Relaxed structures from a DFT study of N on As's site at the As core of the Lomer edge dislocation in GaAs (F-43m)

They can include metastable forms and reference structures, such as a clean host or a free molecule. Learned potentials proposed many of the starting structures, and made any amorphous part.

The defect in the dipole's cell (As279Ga280N, charge -2), relaxed in r2SCAN:
560
Lattice="19.9079 -20.1493 -2.0116 19.9108 20.1493 1.9971 0 0 16.0337" pbc="T T T"
Ga 19.908 -17.998 -0.009
As 22.021 -16.567 -0.011
As 18.027 -16.498 -0.007
Ga 24.437 -12.286 -0.011
Ga 20.453 -12.24 -0.007
Ga 16.552 -12.139 -0.007
Ga 12.639 -11.996 -0.005
As 26.512 -10.891 -0.012
As 18.538 -10.751 -0.008
As 22.464 -10.804 -0.008
As 10.615 -10.691 -0.004
As 14.637 -10.686 -0.005
Ga 8.632 -6.68 -0.003
Ga 12.599 -6.679 -0.005
Ga 16.496 -6.574 -0.006
Ga 20.378 -6.472 -0.008
Ga 24.398 -6.457 -0.01
Ga 28.489 -6.384 -0.01
Ga 32.562 -6.385 -0.011
As 10.615 -5.368 -0.004
As 6.727 -5.228 -0.003
As 14.505 -5.228 -0.005
As 18.355 -5.045 -0.007
As 22.327 -5.023 -0.009
As 26.374 -4.966 -0.007
As 34.675 -4.965 -0.014
As 30.525 -4.863 -0.012
Ga 9.399 -1.241 -0.004
Ga 11.834 -1.242 -0.004
Ga 5.55 -0.824 -0.002
Ga 15.682 -0.824 -0.005
Ga 1.536 -0.739 0.001
Ga 19.697 -0.739 -0.007
Ga 23.74 -0.689 -0.004
Ga 37.313 -0.688 -0.014
Ga 27.813 -0.57 0.015
Ga 33.236 -0.569 0.014
As 19.549 -19.403 1.996
Ga 18.299 -15.089 1.993
Ga 22.256 -15.143 1.992
As 20.335 -13.663 1.995
As 24.345 -13.741 1.992
As 16.484 -13.512 1.998
Ga 18.536 -9.359 1.997
Ga 22.469 -9.357 1.996
Ga 26.508 -9.4 1.992
Ga 10.615 -9.342 1.992
Ga 14.621 -9.347 2.001
As 8.607 -8.024 2
As 12.623 -8.023 1.998
As 16.573 -7.944 2.001
As 20.476 -7.897 1.997
As 24.477 -7.921 1.995
As 28.508 -7.884 1.993
Ga 10.616 -4.035 2.001
Ga 6.843 -3.866 2.002
Ga 14.389 -3.867 2
Ga 18.165 -3.629 1.998
Ga 22.141 -3.59 1.995
Ga 26.242 -3.502 1.996
Ga 34.808 -3.501 1.989
Ga 30.525 -3.36 1.993
As 8.792 -2.517 2.001
As 12.44 -2.518 2.001
As 5.119 -2.218 2.003
As 16.113 -2.218 1.999
As 20.05 -2.148 1.997
As 24.067 -2.113 1.998
As 36.984 -2.112 1.988
As 28.229 -1.993 1.993
As 32.82 -1.993 1.992
Ga 8.178 1.908 2.002
Ga 13.055 1.908 2
Ga 4.038 2.1 2.004
Ga 17.195 2.1 1.997
Ga 21.234 2.151 1.998
Ga 25.198 2.222 1.994
Ga 35.854 2.221 1.991
Ga 29.001 2.928 1.994
Ga 32.049 2.927 1.989
As 10.617 3.103 2
As 6.233 3.465 2.002
As 15 3.465 1.999
As 19.122 3.582 1.999
As 23.115 3.652 1.995
As 26.846 3.967 1.995
As 34.204 3.966 1.99
N 30.525 4.184 1.992
Ga 8.603 7.717 2
Ga 12.632 7.717 2
Ga 16.706 7.862 1.999
Ga 20.688 7.91 1.996
Ga 24.589 8.011 1.996
Ga 28.502 8.153 1.994
As 10.617 9.24 2
As 14.631 9.258 2.001
As 18.677 9.346 1.996
As 22.603 9.4 1.996
As 26.504 9.463 1.995
Ga 24.646 13.577 1.995
Ga 16.745 13.694 1.998
Ga 20.764 13.678 1.997
As 18.815 15.127 1.998
As 22.787 15.105 1.996
Ga 30.525 5.324 3.646
As 31.758 1.42 3.944
As 28.588 6.738 3.932
As 32.463 6.738 3.93
Ga 19.948 -18 3.999
As 22.045 -16.565 3.998
As 18.086 -16.492 4.002
Ga 24.435 -12.286 3.997
Ga 20.448 -12.241 3.999
Ga 12.581 -12.06 3.955
Ga 16.545 -12.143 4.002
As 26.51 -10.891 3.996
As 18.531 -10.753 4.001
As 22.46 -10.805 3.999
As 10.615 -10.691 3.992
As 14.596 -10.735 3.976
Ga 8.634 -6.683 4.005
Ga 12.597 -6.683 4.003
Ga 16.497 -6.573 4.005
Ga 20.378 -6.472 4.001
Ga 24.398 -6.457 3.999
Ga 28.489 -6.384 3.997
Ga 32.562 -6.384 3.996
As 10.615 -5.369 4.005
As 6.728 -5.231 4.006
As 14.503 -5.231 4.004
As 18.355 -5.045 4.003
As 22.327 -5.023 3.999
As 26.374 -4.966 4
As 34.676 -4.965 3.992
As 30.525 -4.863 3.997
Ga 9.399 -1.242 4.006
Ga 11.834 -1.243 4.006
Ga 5.55 -0.824 4.007
Ga 15.682 -0.824 4.003
Ga 1.536 -0.741 4.008
Ga 19.697 -0.741 4.001
Ga 23.741 -0.689 3.999
Ga 37.311 -0.689 3.989
Ga 27.814 -0.569 3.971
Ga 33.237 -0.569 3.97
As 7.749 0.525 4.006
As 13.483 0.525 4.005
As 3.676 0.695 4.009
As 17.556 0.695 4.002
As 21.593 0.746 4.004
As 25.619 0.845 4.002
As 35.434 0.845 4
As 29.289 1.423 3.951
Ga 10.617 4.631 4.003
Ga 6.404 4.91 4.005
Ga 14.83 4.91 4.002
Ga 18.886 5.006 4.001
Ga 22.842 5.061 3.995
Ga 26.668 5.319 3.999
Ga 34.382 5.318 3.994
As 8.583 6.21 4.004
As 12.651 6.21 4.003
As 16.797 6.407 4.003
As 20.807 6.487 3.998
As 24.656 6.639 4.001
Ga 10.617 10.748 4.004
Ga 14.635 10.75 4.005
Ga 18.673 10.793 4.001
Ga 22.605 10.792 4.001
Ga 26.52 10.802 4.002
As 16.665 12.229 4.002
As 24.568 12.207 4.001
As 12.634 12.265 4.004
As 20.665 12.253 4.001
Ga 22.978 16.521 4.001
Ga 19.002 16.56 4.003
As 21.092 18.001 4.001
As 30.524 4.295 5.88
As 19.556 -19.401 6.003
Ga 18.31 -15.082 6.006
Ga 22.262 -15.141 6.002
As 20.342 -13.658 6.006
As 24.349 -13.739 6.002
As 16.48 -13.52 6.005
Ga 10.615 -9.354 6.004
Ga 14.605 -9.377 5.987
Ga 18.533 -9.361 6.005
Ga 22.466 -9.357 6.004
Ga 26.507 -9.399 6
Ga 30.525 -9.401 6.001
As 8.61 -8.034 6.005
As 12.62 -8.033 6.003
As 16.558 -7.963 5.998
As 20.473 -7.899 6.005
As 24.475 -7.922 6.002
As 28.508 -7.883 6
Ga 10.616 -4.038 6.011
Ga 6.844 -3.87 6.011
Ga 14.388 -3.87 6.009
Ga 18.163 -3.632 6.009
Ga 22.141 -3.588 6.002
Ga 26.248 -3.491 5.995
Ga 34.802 -3.49 5.988
Ga 30.526 -3.346 5.995
As 8.792 -2.52 6.01
As 12.44 -2.521 6.01
As 5.12 -2.22 6.011
As 16.112 -2.22 6.008
As 20.049 -2.149 6.006
As 24.067 -2.109 6.004
As 36.984 -2.108 5.994
As 28.233 -1.97 5.982
As 32.816 -1.969 5.981
Ga 8.184 1.908 6.01
Ga 13.049 1.908 6.008
Ga 4.056 2.1 6.012
Ga 17.178 2.1 6.005
Ga 21.194 2.148 6.007
Ga 25.111 2.223 6.006
Ga 35.941 2.223 6.003
Ga 28.801 2.69 5.999
Ga 32.245 2.687 5.992
As 10.617 3.103 6.008
As 6.243 3.467 6.01
As 14.99 3.467 6.007
As 19.097 3.584 6.008
As 23.054 3.658 6.004
As 26.767 3.936 5.998
As 34.28 3.934 5.993
Ga 8.602 7.717 6.008
Ga 12.632 7.717 6.008
Ga 16.708 7.862 6.007
Ga 20.693 7.909 6.002
Ga 24.595 8.007 6.005
Ga 28.559 8.09 5.953
As 10.617 9.239 6.008
As 14.632 9.258 6.009
As 18.681 9.345 6.004
As 22.609 9.398 6.005
As 26.544 9.415 5.976
Ga 24.645 13.577 6.006
Ga 16.745 13.694 6.007
Ga 20.764 13.678 6.006
As 18.815 15.127 6.007
As 22.787 15.105 6.006
Ga 19.952 -18 8.007
As 22.048 -16.564 8.006
As 18.09 -16.491 8.01
Ga 24.437 -12.285 8.006
Ga 20.453 -12.238 8.01
Ga 16.548 -12.147 8.01
Ga 12.621 -12.006 8.012
As 26.512 -10.889 8.005
As 18.534 -10.754 8.009
As 22.465 -10.802 8.01
As 10.615 -10.689 8.013
As 14.627 -10.699 8.011
Ga 8.633 -6.694 8.014
Ga 12.598 -6.694 8.012
Ga 16.485 -6.595 8.011
Ga 20.376 -6.473 8.008
Ga 24.399 -6.453 8.004
Ga 28.489 -6.381 8.003
Ga 32.561 -6.381 8.002
As 10.615 -5.378 8.013
As 6.731 -5.237 8.014
As 14.501 -5.237 8.011
As 18.344 -5.058 8.01
As 22.325 -5.022 8.006
As 26.376 -4.959 8.002
As 34.674 -4.958 7.995
As 30.525 -4.859 8
Ga 9.399 -1.242 8.013
Ga 11.834 -1.243 8.013
Ga 5.553 -0.825 8.015
Ga 15.679 -0.825 8.011
Ga 1.54 -0.74 8.016
Ga 19.692 -0.74 8.009
Ga 23.736 -0.691 8.01
Ga 37.316 -0.69 8
Ga 27.798 -0.611 8.003
Ga 33.25 -0.61 8.002
As 7.751 0.526 8.014
As 13.481 0.526 8.012
As 3.68 0.695 8.016
As 17.552 0.696 8.009
As 21.586 0.747 8.011
As 25.609 0.845 8.007
As 35.443 0.845 8.005
As 29.28 1.353 8.003
As 31.767 1.351 7.998
Ga 10.617 4.631 8.013
Ga 6.407 4.911 8.014
Ga 14.827 4.911 8.011
Ga 18.88 5.008 8.012
Ga 22.831 5.068 8.008
Ga 26.671 5.297 8.005
Ga 34.378 5.296 8
Ga 30.525 5.548 7.953
As 8.584 6.211 8.013
As 12.649 6.212 8.012
As 16.793 6.41 8.013
As 20.799 6.492 8.009
As 24.659 6.631 8.009
As 28.521 6.816 7.997
As 32.529 6.815 7.995
Ga 14.635 10.75 8.012
Ga 18.675 10.793 8.009
Ga 22.608 10.79 8.009
Ga 26.536 10.773 7.987
As 16.666 12.229 8.01
As 24.583 12.187 7.999
As 12.634 12.266 8.012
As 20.668 12.251 8.009
Ga 22.98 16.518 8.011
Ga 19.002 16.562 8.01
As 21.094 18 8.011
As 19.557 -19.403 10.01
Ga 18.31 -15.082 10.015
Ga 22.262 -15.141 10.011
As 20.342 -13.659 10.014
As 24.349 -13.739 10.01
As 16.48 -13.52 10.014
Ga 10.615 -9.354 10.022
Ga 14.605 -9.377 10.036
Ga 18.534 -9.36 10.014
Ga 22.469 -9.354 10.014
Ga 26.508 -9.396 10.01
Ga 30.525 -9.398 10.01
As 8.61 -8.033 10.023
As 12.62 -8.033 10.021
As 16.558 -7.962 10.024
As 20.474 -7.897 10.013
As 24.478 -7.915 10.012
As 28.508 -7.879 10.01
Ga 10.616 -4.039 10.014
Ga 6.845 -3.87 10.017
Ga 14.388 -3.871 10.014
Ga 18.161 -3.633 10.01
Ga 22.139 -3.589 10.011
Ga 26.24 -3.505 10.013
Ga 34.81 -3.504 10.006
Ga 30.525 -3.36 10.009
As 8.792 -2.52 10.015
As 12.44 -2.522 10.015
As 5.121 -2.22 10.018
As 16.111 -2.22 10.014
As 20.046 -2.151 10.011
As 24.064 -2.113 10.014
As 36.986 -2.111 10.004
As 28.224 -1.996 10.01
As 32.824 -1.996 10.009
Ga 8.185 1.908 10.018
Ga 13.048 1.908 10.016
Ga 4.058 2.1 10.02
Ga 17.175 2.1 10.013
Ga 21.19 2.149 10.015
Ga 25.105 2.219 10.011
Ga 35.946 2.219 10.008
Ga 28.792 2.682 10.013
Ga 32.256 2.681 10.006
As 10.617 3.104 10.017
As 6.245 3.467 10.018
As 14.989 3.467 10.015
As 19.094 3.585 10.016
As 23.051 3.659 10.012
As 26.764 3.932 10.012
As 34.285 3.931 10.008
As 30.524 4.282 10.01
Ga 8.603 7.718 10.017
Ga 12.631 7.719 10.017
Ga 16.705 7.864 10.017
Ga 20.688 7.913 10.013
Ga 24.592 8.004 10.013
Ga 28.519 8.144 10.011
As 10.617 9.242 10.017
As 14.63 9.26 10.018
As 18.676 9.348 10.014
As 22.607 9.397 10.013
As 26.513 9.45 10.012
Ga 24.658 13.556 10.011
Ga 16.743 13.697 10.012
Ga 20.766 13.677 10.013
As 18.817 15.128 10.014
As 22.797 15.091 10.012
Ga 19.95 -18.002 12.014
As 22.046 -16.565 12.015
As 18.087 -16.493 12.018
Ga 24.435 -12.286 12.015
Ga 20.449 -12.241 12.019
Ga 16.546 -12.143 12.017
As 26.511 -10.89 12.013
As 18.532 -10.753 12.017
As 22.461 -10.803 12.018
As 10.615 -10.691 12.034
As 14.596 -10.735 12.047
Ga 8.634 -6.683 12.023
Ga 12.597 -6.683 12.021
Ga 16.498 -6.573 12.017
Ga 20.379 -6.471 12.017
Ga 24.401 -6.452 12.019
Ga 28.49 -6.38 12.017
Ga 32.561 -6.38 12.015
As 10.615 -5.368 12.021
As 6.728 -5.231 12.022
As 14.503 -5.231 12.02
As 18.355 -5.044 12.017
As 22.328 -5.021 12.016
As 26.377 -4.959 12.024
As 34.673 -4.958 12.017
As 30.525 -4.858 12.019
Ga 9.399 -1.244 12.019
Ga 11.834 -1.244 12.02
Ga 5.553 -0.825 12.022
Ga 15.679 -0.825 12.018
Ga 1.541 -0.743 12.023
Ga 19.691 -0.743 12.016
Ga 23.735 -0.692 12.019
Ga 37.317 -0.69 12.009
Ga 27.797 -0.612 12.017
Ga 33.251 -0.61 12.016
As 7.751 0.525 12.021
As 13.48 0.525 12.019
As 3.681 0.695 12.024
As 17.552 0.695 12.017
As 21.584 0.745 12.018
As 25.608 0.845 12.015
As 35.443 0.845 12.012
As 29.28 1.351 12.02
As 31.767 1.351 12.015
Ga 10.617 4.631 12.021
Ga 6.407 4.911 12.023
Ga 14.827 4.911 12.02
Ga 18.88 5.008 12.021
Ga 22.831 5.067 12.017
Ga 26.671 5.297 12.021
Ga 34.379 5.296 12.016
As 8.585 6.211 12.022
As 12.649 6.212 12.021
As 16.793 6.41 12.021
As 20.799 6.491 12.017
As 24.659 6.63 12.017
As 28.521 6.815 12.025
As 32.53 6.815 12.024
Ga 14.634 10.753 12.022
Ga 18.672 10.796 12.019
Ga 22.608 10.79 12.018
Ga 26.536 10.773 12.036
As 16.664 12.235 12.02
As 24.583 12.188 12.025
As 12.633 12.27 12.021
As 20.667 12.253 12.018
Ga 22.981 16.516 12.013
Ga 19.004 16.561 12.018
As 21.096 17.999 12.016
Ga 12.581 -12.06 12.07
Ga 30.526 5.547 12.069
As 19.549 -19.402 14.019
Ga 18.3 -15.089 14.026
Ga 22.257 -15.143 14.021
As 20.336 -13.663 14.024
As 24.345 -13.741 14.019
As 16.484 -13.512 14.022
Ga 18.536 -9.358 14.021
Ga 22.469 -9.356 14.021
Ga 26.508 -9.399 14.018
Ga 30.525 -9.4 14.018
Ga 10.615 -9.342 14.035
Ga 14.621 -9.347 14.021
As 8.607 -8.024 14.028
As 12.623 -8.023 14.026
As 16.573 -7.944 14.021
As 20.476 -7.897 14.021
As 24.477 -7.921 14.02
As 28.508 -7.883 14.018
Ga 10.616 -4.034 14.025
Ga 6.843 -3.866 14.026
Ga 14.389 -3.867 14.024
Ga 18.165 -3.628 14.023
Ga 22.141 -3.588 14.021
Ga 26.248 -3.491 14.031
Ga 34.802 -3.489 14.024
Ga 30.525 -3.346 14.024
As 8.792 -2.517 14.025
As 12.44 -2.518 14.025
As 5.119 -2.217 14.027
As 16.113 -2.217 14.023
As 20.05 -2.147 14.022
As 24.066 -2.11 14.026
As 36.984 -2.108 14.016
As 28.233 -1.97 14.038
As 32.815 -1.969 14.037
Ga 8.185 1.907 14.026
Ga 13.049 1.907 14.024
Ga 4.056 2.099 14.028
Ga 17.177 2.099 14.021
Ga 21.192 2.147 14.022
Ga 25.11 2.223 14.016
Ga 35.941 2.222 14.014
Ga 28.8 2.687 14.024
Ga 32.248 2.686 14.019
As 10.617 3.103 14.026
As 6.243 3.466 14.027
As 14.99 3.466 14.023
As 19.096 3.583 14.024
As 23.053 3.657 14.02
As 26.768 3.935 14.027
As 34.281 3.934 14.022
Ga 8.602 7.718 14.026
Ga 12.632 7.718 14.026
Ga 16.707 7.863 14.025
Ga 20.693 7.91 14.023
Ga 24.595 8.007 14.02
As 10.617 9.241 14.025
As 14.631 9.259 14.026
As 18.68 9.346 14.022
As 22.609 9.398 14.021
As 26.544 9.414 14.047
Ga 24.645 13.577 14.018
Ga 16.742 13.698 14.027
Ga 20.763 13.679 14.022
As 18.814 15.129 14.024
As 22.786 15.106 14.02
As 30.525 4.291 14.139
Ga 28.56 8.09 14.068
As 7.749 0.526 16.03
As 13.483 0.526 16.028
As 3.676 0.695 16.033
As 17.556 0.696 16.025
As 21.593 0.746 16.027
As 25.618 0.843 16.019
As 35.435 0.843 16.016
Ga 10.617 4.631 16.03
Ga 6.404 4.91 16.032
Ga 14.83 4.909 16.029
Ga 18.885 5.006 16.03
Ga 22.841 5.061 16.028
Ga 26.668 5.319 16.025
Ga 34.383 5.317 16.02
As 8.583 6.21 16.03
As 12.65 6.211 16.029
As 16.796 6.408 16.029
As 20.806 6.487 16.027
As 24.655 6.638 16.025
Ga 14.634 10.75 16.03
Ga 18.673 10.793 16.026
Ga 22.605 10.792 16.025
Ga 26.52 10.802 16.022
As 16.665 12.23 16.028
As 24.568 12.207 16.022
As 12.634 12.266 16.03
As 20.665 12.253 16.026
Ga 22.978 16.522 16.025
Ga 19.001 16.562 16.028
As 21.092 18.003 16.027
As 29.288 1.419 16.072
As 31.76 1.419 16.067
As 28.588 6.738 16.09
As 32.463 6.737 16.089
Ga 30.525 5.322 16.373
